Relaxed structures: AuSn with Ga on 5 of 10 Sn sites

The cell and atoms relaxed within their starting symmetry. The learned potential PET-MAD chose the sites of any additives.

The crystal (Au10Ga5Sn5), relaxed in r2SCAN:
20
Lattice="6.9859 0.0168 -0.1868 0.0183 7.1386 -0.0192 -0.5874 -3.5916 8.3765" pbc="T T T"
Sn 2.359 1.167 0.609
Sn 5.814 2.412 0.712
Au 4.742 -0.039 1.473
Au 1.311 3.51 1.652
Sn 3.685 4.75 2.436
Sn 0.222 5.987 2.492
Au 2.55 0.18 3.303
Au 6.175 3.579 3.332
Sn 5.003 1.202 4.111
Ga 1.524 2.399 4.122
Au 3.925 3.759 5.082
Au 0.49 -0.104 5.196
Ga 6.31 -2.375 5.697
Ga 2.793 -1.142 5.747
Au 1.573 3.363 6.503
Au 5.144 -0.088 6.562
Ga 3.971 2.356 7.337
Ga 0.417 1.119 7.564
Au 6.29 3.435 7.969
Au 2.786 0.155 8.077
